Relaxed structures from a DFT study of Te on As's site at the As core of the 90° Shockley partial in GaAs (F-43m)

They can include metastable forms and reference structures, such as a clean host or a free molecule. Learned potentials proposed many of the starting structures, and made any amorphous part.

The defect in the dipole's cell (As287Ga288Te, charge -1), relaxed in r2SCAN:
576
Lattice="19.6274 -19.6999 0.0151 21.968 19.6999 -0.0305 0 0 16.0337" pbc="T T T"
As 20.437 -16.83 0.025
Ga 22.727 -16.006 0.019
As 22.624 -13.551 0.012
As 15.695 -13.521 0.02
Ga 18.012 -12.707 0.018
As 10.987 -10.251 0.024
As 17.973 -10.246 0.012
Ga 20.291 -9.436 0.006
As 20.316 -6.977 0.003
Ga 8.597 -6.121 0.022
Ga 15.703 -6.136 0.001
As 8.504 -3.664 0.024
As 36.184 -3.726 0.037
Ga 3.811 -2.872 0.024
Ga 18.186 -2.865 -0.003
As 18.528 -0.421 -0.003
As 38.151 -0.417 0.018
Ga 1.117 0.412 0.037
Ga 35.811 0.42 0.025
As 21.148 2.872 -0.009
As 35.457 2.874 0.017
Ga 37.771 3.718 0
Ga 16.645 3.757 -0.004
As 30.634 6.054 0.026
As 16.714 6.193 0
As 23.592 6.158 -0.007
Ga 19.007 7 -0.007
Ga 25.928 6.962 -0.001
Ga 32.956 6.959 0.006
As 19.022 9.447 -0.001
As 25.955 9.425 -0.001
Ga 14.425 10.224 0.013
Ga 28.283 10.245 0.011
Ga 21.321 10.268 -0.006
As 14.388 12.664 0.045
As 21.278 12.723 -0.004
As 28.251 12.712 -0.001
Ga 16.66 13.52 0.011
Ga 23.583 13.54 -0.007
As 23.473 15.995 -0.01
Ga 18.822 16.824 0.005
Ga 31.749 -2.932 0.105
As 3.457 -0.421 0.088
Ga 7.913 0.394 0.064
Ga 30.681 3.543 0.052
As 31.36 -0.55 0.194
Ga 13.886 0.621 0.268
Ga 11.644 0.61 1.305
Ga 12.177 -6.051 1.947
As 12.238 -3.569 1.855
Ga 24.312 0.427 1.931
As 10.976 2.932 1.896
Ga 8.71 7.008 1.944
As 16.991 -16.809 2.033
Ga 19.292 -15.988 2.03
As 19.176 -13.535 2.021
As 26.052 -13.511 1.989
Ga 14.516 -12.7 2.029
Ga 21.479 -12.725 2.015
As 21.431 -10.272 2.009
As 28.31 -10.261 1.982
As 14.488 -10.229 2.016
Ga 23.73 -9.458 2.005
Ga 30.621 -9.505 1.996
Ga 9.822 -9.395 2.033
Ga 16.818 -9.414 2.019
As 30.602 -7.082 1.997
As 16.845 -6.951 2.021
As 23.735 -7.013 2.002
As 9.829 -6.902 2.021
Ga 26.034 -6.231 1.992
Ga 19.179 -6.145 2.011
As 26.071 -3.787 1.988
As 5.027 -3.677 2.035
As 19.301 -3.687 2.014
Ga 28.382 -3.15 1.978
Ga 21.637 -2.857 1.997
Ga 14.68 -2.808 1.978
Te 28.823 -0.558 1.988
As 21.958 -0.409 1.985
Ga 17.494 0.415 2.026
Ga 39.294 0.437 1.998
As 4.245 2.867 2.009
As 17.721 2.873 1.999
As 24.649 2.868 1.98
Ga 27.036 3.64 1.983
Ga 6.499 3.749 1.965
Ga 20.025 3.703 1.997
Ga 34.249 3.681 2.033
Ga 13.218 3.822 1.966
As 27.107 6.116 1.992
As 34.161 6.149 2.009
As 13.276 6.24 1.995
As 20.132 6.159 1.997
Ga 29.464 6.908 2.028
Ga 15.577 6.997 2.003
Ga 22.443 6.986 1.996
As 15.579 9.434 2.012
As 22.475 9.445 1.999
As 29.475 9.406 2.011
Ga 17.867 10.257 2.002
Ga 24.792 10.266 1.999
As 17.824 12.705 2.004
As 24.762 12.728 2
Ga 20.111 13.534 2
Ga 27.082 13.561 2.005
As 20 15.986 1.996
Ga 22.283 16.816 1.992
As 21.976 19.274 1.998
Ga 32.869 -6.225 2.064
As 32.81 -3.785 2.118
Ga 35.048 -2.897 2.052
Ga 7.346 -2.796 2.07
As 15.207 -0.399 2.057
As 34.735 -0.444 2.071
Ga 4.655 0.419 2.076
As 31.931 2.764 2.083
As 7.038 -0.342 2.209
Ga 32.352 0.31 2.208
As 11.755 -0.362 3.634
Ga 11.189 -2.751 3.916
Ga 9.864 3.8 3.926
As 9.854 6.231 3.94
As 20.447 -16.825 4.035
Ga 22.738 -16 4.031
As 15.706 -13.519 4.03
As 22.626 -13.548 4.02
Ga 18.021 -12.705 4.027
Ga 24.917 -12.727 4.009
As 10.986 -10.261 4.034
As 24.868 -10.281 4.006
As 17.981 -10.249 4.019
Ga 27.164 -9.483 3.993
Ga 13.309 -9.384 4.013
Ga 20.296 -9.438 4.015
As 27.158 -7.051 3.997
As 20.322 -6.981 4.012
As 13.322 -6.895 3.988
Ga 29.471 -6.338 4.009
Ga 22.633 -6.159 4.008
Ga 15.678 -6.106 4.023
Ga 8.673 -6.006 4.031
As 29.475 -3.931 3.997
As 22.742 -3.703 4.004
As 36.229 -3.739 4.022
As 15.772 -3.64 4.03
As 8.699 -3.498 4.037
Ga 3.786 -2.883 4.028
Ga 25.057 -2.891 4.007
Ga 18.153 -2.846 4.015
As 3.453 -0.426 4.029
As 25.297 -0.434 3.986
As 38.231 -0.412 4.012
Ga 1.136 0.419 4.016
Ga 14.053 0.397 4.045
Ga 20.853 0.425 4.017
Ga 35.92 0.447 3.979
As 28.184 2.808 4.008
As 14.29 2.871 3.953
As 21.159 2.875 3.997
As 35.481 2.884 4.029
As 7.581 2.995 3.994
Ga 16.584 3.69 3.996
Ga 23.496 3.701 3.988
Ga 37.79 3.726 4.013
As 30.629 6.027 4.041
As 16.685 6.146 4.002
As 23.604 6.163 3.994
Ga 32.954 6.944 4.015
Ga 12.144 7.018 3.998
Ga 18.984 6.97 3.999
Ga 25.939 6.978 3.988
As 12.135 9.444 4.001
As 19.01 9.423 4.001
As 25.976 9.449 3.997
Ga 14.433 10.231 4.015
Ga 21.309 10.254 4.002
Ga 28.311 10.286 4.004
As 14.406 12.667 4.033
As 21.27 12.709 4.003
As 28.31 12.774 4.001
Ga 16.681 13.512 4.01
Ga 23.572 13.53 4.002
As 23.456 15.984 3.999
Ga 18.858 16.824 4.004
As 18.509 -0.402 4.072
Ga 27.577 0.408 4.066
Ga 30.664 3.503 4.077
Ga 31.69 -2.998 4.152
Ga 8.074 0.605 4.295
As 31.329 -0.584 4.485
Ga 10.312 0.597 5.332
As 28.958 -0.582 5.78
As 10.948 2.92 5.907
Ga 19.294 -15.99 6.044
As 19.179 -13.534 6.034
As 26.052 -13.508 6.027
Ga 14.517 -12.701 6.029
Ga 21.484 -12.72 6.028
As 21.44 -10.263 6.021
As 28.314 -10.263 5.997
As 14.488 -10.232 6.014
Ga 30.617 -9.486 6.023
Ga 9.82 -9.395 6.033
Ga 16.818 -9.422 6.021
Ga 23.741 -9.44 6.008
As 30.613 -7.061 6.029
As 16.849 -6.963 6.013
As 23.761 -6.989 6.009
As 9.827 -6.903 6.034
Ga 19.181 -6.152 6.014
Ga 26.068 -6.195 6.002
Ga 12.172 -6.051 6.012
As 5 -3.707 6.024
As 19.302 -3.697 6.008
As 26.149 -3.746 6.002
As 12.225 -3.564 6.009
Ga 28.45 -2.971 5.961
Ga 21.634 -2.867 6.008
Ga 35.092 -2.924 6.019
Ga 7.305 -2.816 6.021
As 34.88 -0.459 5.963
As 21.949 -0.417 6.017
Ga 24.258 0.438 6.002
Ga 39.337 0.433 6.012
As 4.241 2.872 6.024
As 17.698 2.87 6.006
As 24.634 2.879 5.996
Ga 13.238 3.714 5.967
Ga 20.017 3.693 5.998
Ga 27.004 3.698 5.981
Ga 34.263 3.681 6.045
Ga 6.505 3.751 6.024
As 34.166 6.148 6.02
As 13.264 6.162 5.985
As 20.127 6.153 6.003
As 27.09 6.157 6.001
Ga 29.448 6.937 6.014
Ga 8.716 6.999 5.961
Ga 15.557 6.973 6.004
Ga 22.441 6.976 5.998
As 15.572 9.418 6.015
As 22.471 9.435 6.004
As 29.468 9.425 6.01
Ga 17.867 10.236 6.005
Ga 24.789 10.251 6.002
As 17.833 12.682 6.004
As 24.752 12.71 6.003
Ga 20.117 13.53 6.01
Ga 27.069 13.538 5.999
As 20.011 15.984 6.009
Ga 22.295 16.821 6.011
As 22.036 19.285 6.017
As 16.991 -16.815 6.051
Ga 32.901 -6.263 6.064
As 32.866 -3.832 6.106
Ga 14.635 -2.779 6.057
As 6.755 -0.406 6.101
Ga 4.476 0.409 6.069
Ga 17.316 0.425 6.069
As 31.945 2.774 6.126
As 14.926 -0.329 6.196
Ga 32.597 0.37 6.337
As 10.2 -0.39 7.641
Ga 27.86 0.411 7.847
Ga 10.811 -2.776 7.917
As 25.467 -0.42 7.928
Ga 9.879 3.768 7.926
Ga 22.737 -15.997 8.041
As 15.689 -13.529 8.039
As 22.635 -13.54 8.031
Ga 18.01 -12.709 8.037
Ga 24.915 -12.681 8.019
As 10.983 -10.255 8.041
As 17.973 -10.248 8.03
As 24.884 -10.237 8.015
Ga 13.315 -9.416 8.02
Ga 20.292 -9.434 8.024
Ga 27.187 -9.439 7.999
As 20.321 -6.975 8.021
As 27.203 -6.992 8.006
As 13.351 -6.943 7.995
Ga 22.639 -6.153 8.013
Ga 29.508 -6.202 8.018
Ga 8.594 -6.119 8.038
Ga 15.698 -6.139 8.02
As 36.228 -3.786 8.013
As 8.501 -3.663 8.041
As 15.823 -3.683 8.012
As 22.756 -3.694 8.009
As 29.561 -3.748 8.001
Ga 3.815 -2.875 8.046
Ga 18.179 -2.865 8.016
Ga 25.076 -2.862 7.993
As 18.519 -0.42 8.017
As 38.247 -0.432 8.015
Ga 20.835 0.429 8.003
Ga 35.942 0.382 7.959
As 28.189 2.849 7.966
As 35.464 2.825 8.04
As 7.636 2.874 8.004
As 21.146 2.876 8.007
As 14.366 2.999 8.004
Ga 23.483 3.707 7.999
Ga 37.771 3.712 8.028
Ga 16.645 3.76 8.01
As 30.613 6.09 8.026
As 9.848 6.201 7.959
As 16.713 6.196 8.011
As 23.589 6.162 8.008
Ga 12.145 6.976 7.987
Ga 19.007 7 8.009
Ga 25.923 6.97 8.011
Ga 32.947 6.953 8.018
As 12.139 9.405 7.995
As 19.022 9.447 8.015
As 25.952 9.431 8.013
Ga 14.432 10.212 8.025
Ga 28.281 10.246 8.016
Ga 21.322 10.265 8.012
As 21.28 12.718 8.016
As 28.249 12.713 8.011
Ga 16.687 13.475 8.009
Ga 23.585 13.537 8.013
As 23.477 15.991 8.015
Ga 18.852 16.802 8.015
As 20.45 -16.826 8.051
As 3.475 -0.422 8.12
Ga 1.145 0.416 8.082
Ga 7.91 0.393 8.083
Ga 30.603 3.6 8.057
As 14.404 12.648 8.056
Ga 31.874 -3.02 8.178
Ga 13.885 0.619 8.283
As 32.434 -0.635 8.654
Ga 11.644 0.609 9.321
As 34.687 -0.609 9.81
As 12.237 -3.568 9.872
As 28.747 -0.476 9.904
Ga 24.312 0.426 9.947
As 10.976 2.93 9.912
As 19.178 -13.534 10.038
As 26.053 -13.511 10.007
Ga 14.476 -12.746 10.041
Ga 21.483 -12.717 10.032
As 14.468 -10.262 10.031
As 21.442 -10.261 10.025
As 28.309 -10.264 9.999
Ga 30.617 -9.513 10.006
Ga 9.82 -9.391 10.047
Ga 16.802 -9.434 10.035
Ga 23.744 -9.435 10.021
As 30.604 -7.089 10.007
As 16.837 -6.965 10.037
As 23.766 -6.983 10.015
As 9.828 -6.899 10.037
Ga 19.172 -6.152 10.026
Ga 26.071 -6.175 10.005
Ga 12.176 -6.05 9.964
As 19.297 -3.691 10.029
As 26.159 -3.72 9.996
Ga 35.099 -3.025 10.029
Ga 21.633 -2.858 10.009
Ga 28.467 -2.936 9.999
Ga 14.677 -2.808 9.996
As 21.956 -0.409 9.998
Ga 17.49 0.419 10.045
Ga 39.282 0.428 10.035
As 4.249 2.866 10.03
As 17.721 2.877 10.015
As 24.641 2.871 9.996
Ga 34.159 3.565 10.027
Ga 6.501 3.749 9.983
Ga 20.026 3.707 10.016
Ga 27.02 3.659 10.003
Ga 13.219 3.817 9.982
As 27.097 6.131 10.009
As 34.107 6.07 10.017
As 13.278 6.234 10.011
As 20.131 6.163 10.017
Ga 29.446 6.936 10.038
Ga 8.71 7.006 9.959
Ga 15.579 6.992 10.019
Ga 22.444 6.987 10.016
As 15.581 9.427 10.03
As 22.474 9.445 10.02
As 29.468 9.424 10.024
Ga 17.87 10.25 10.024
Ga 24.792 10.265 10.02
As 17.826 12.697 10.03
As 24.761 12.726 10.022
Ga 20.113 13.526 10.022
Ga 27.082 13.556 10.024
As 20 15.978 10.023
Ga 22.283 16.812 10.017
As 21.969 19.27 10.031
As 16.996 -16.817 10.052
Ga 19.298 -15.987 10.051
Ga 32.891 -6.312 10.104
As 5.027 -3.681 10.057
Ga 7.345 -2.797 10.09
As 15.204 -0.398 10.075
Ga 4.66 0.418 10.107
As 31.709 2.761 10.108
As 32.856 -3.891 10.197
As 7.041 -0.344 10.232
Ga 31.006 0.381 10.34
As 11.755 -0.362 11.651
Ga 11.19 -2.75 11.933
Ga 27.653 0.376 11.899
Ga 9.865 3.796 11.943
Ga 22.74 -16 12.049
As 15.682 -13.544 12.042
As 22.625 -13.549 12.036
Ga 18.004 -12.721 12.039
Ga 24.915 -12.728 12.025
As 10.984 -10.261 12.045
As 17.972 -10.261 12.033
As 24.866 -10.281 12.021
Ga 27.161 -9.484 12.007
Ga 13.306 -9.387 12.026
Ga 20.29 -9.443 12.028
As 27.153 -7.051 12.009
As 20.321 -6.985 12.024
As 13.322 -6.898 12.003
Ga 29.462 -6.338 12.007
Ga 22.633 -6.157 12.016
Ga 15.677 -6.108 12.038
Ga 8.674 -6.006 12.049
As 29.456 -3.926 11.987
As 22.748 -3.701 12.008
As 15.771 -3.642 12.046
Ga 3.783 -2.885 12.05
Ga 25.062 -2.879 11.995
Ga 18.151 -2.846 12.029
As 25.338 -0.427 11.981
As 38.072 -0.428 11.973
Ga 1.119 0.414 12.047
Ga 20.855 0.425 12.032
Ga 35.683 0.408 11.979
As 28.16 2.809 12.024
As 14.291 2.871 11.971
As 21.16 2.875 12.016
As 35.424 2.857 12.021
As 7.582 2.992 12.011
Ga 16.585 3.69 12.014
Ga 23.499 3.7 12.01
Ga 37.76 3.696 12.011
As 16.685 6.146 12.022
As 9.853 6.226 11.955
As 23.605 6.162 12.015
Ga 32.948 6.945 12.026
Ga 12.144 7.01 12.011
Ga 18.983 6.973 12.022
Ga 25.941 6.977 12.016
As 12.133 9.433 12.011
As 19.007 9.428 12.028
As 25.976 9.448 12.019
Ga 14.438 10.2 12.044
Ga 21.308 10.254 12.025
Ga 28.31 10.285 12.028
As 21.266 12.71 12.029
As 28.311 12.772 12.022
Ga 16.675 13.499 12.041
Ga 23.57 13.529 12.024
As 23.452 15.983 12.024
Ga 18.836 16.819 12.02
As 20.449 -16.828 12.053
As 36.213 -3.751 12.069
As 8.7 -3.499 12.055
As 3.442 -0.429 12.055
As 18.509 -0.402 12.086
Ga 14.053 0.398 12.063
Ga 30.58 3.61 12.104
As 30.604 6.095 12.068
As 14.413 12.627 12.08
Ga 31.673 -3.042 12.179
Ga 8.079 0.604 12.315
As 31.167 -0.639 12.592
Ga 10.315 0.598 13.35
As 28.869 -0.653 13.74
As 10.949 2.921 13.925
As 19.167 -13.544 14.046
As 26.048 -13.513 14.042
Ga 14.517 -12.698 14.045
Ga 21.474 -12.729 14.041
As 21.43 -10.272 14.035
As 28.308 -10.273 14.01
As 14.489 -10.23 14.027
Ga 23.731 -9.452 14.023
Ga 30.612 -9.5 14.029
Ga 16.819 -9.422 14.035
As 30.594 -7.079 14.03
As 16.85 -6.963 14.027
As 23.744 -7.001 14.021
As 9.829 -6.904 14.05
Ga 19.182 -6.152 14.026
Ga 26.049 -6.213 14.014
Ga 12.174 -6.051 14.027
As 26.111 -3.765 14.003
As 5.003 -3.709 14.042
As 19.304 -3.697 14.019
As 12.227 -3.564 14.025
Ga 28.418 -3.058 13.984
Ga 21.638 -2.867 14.014
Ga 7.307 -2.817 14.038
As 34.75 -0.465 14.039
As 21.964 -0.419 14.022
Ga 24.279 0.431 13.998
Ga 39.21 0.417 14.01
As 4.241 2.87 14.04
As 17.699 2.87 14.024
As 24.637 2.874 14.02
Ga 6.505 3.748 14.04
Ga 13.238 3.715 13.985
Ga 20.018 3.691 14.017
Ga 27.01 3.679 14.017
As 27.095 6.144 14.027
As 13.263 6.164 14.003
As 20.128 6.151 14.022
As 34.165 6.161 14.03
Ga 8.713 6.992 13.975
Ga 15.558 6.967 14.028
Ga 22.442 6.975 14.019
As 15.573 9.41 14.047
As 22.472 9.433 14.024
As 29.468 9.429 14.041
Ga 17.861 10.247 14.033
Ga 24.79 10.249 14.024
As 17.819 12.699 14.045
As 24.753 12.709 14.023
Ga 20.104 13.539 14.031
Ga 27.07 13.536 14.019
As 19.989 15.997 14.033
Ga 22.276 16.826 14.027
As 21.952 19.284 14.018
As 16.969 -16.821 14.051
Ga 19.28 -16.001 14.051
Ga 9.822 -9.396 14.05
Ga 32.878 -6.271 14.085
As 32.823 -3.843 14.146
Ga 35.039 -2.924 14.061
Ga 14.637 -2.778 14.073
As 6.757 -0.407 14.118
Ga 4.478 0.407 14.084
Ga 17.319 0.424 14.086
As 31.933 2.816 14.079
Ga 34.243 3.7 14.05
Ga 29.446 6.945 14.066
As 14.927 -0.329 14.213
Ga 32.481 0.412 14.337
As 10.202 -0.39 15.658
Ga 27.83 0.397 15.801
Ga 10.814 -2.777 15.934
As 25.45 -0.432 15.946
Ga 9.879 3.77 15.943
Ga 24.904 -12.698 16.033
As 24.864 -10.26 16.03
Ga 27.166 -9.473 16.014
Ga 13.32 -9.411 16.035
As 27.16 -7.039 16.02
As 13.354 -6.939 16.01
Ga 29.464 -6.287 16.028
Ga 22.631 -6.16 16.028
As 29.507 -3.872 16.005
As 15.828 -3.68 16.028
As 22.743 -3.699 16.023
Ga 25.06 -2.877 16.001
Ga 20.848 0.423 16.013
As 28.23 2.825 15.994
As 7.637 2.875 16.021
As 14.365 3.001 16.022
Ga 23.485 3.701 16.019
As 9.846 6.203 15.976
Ga 12.143 6.982 16.004
As 12.134 9.412 16.012
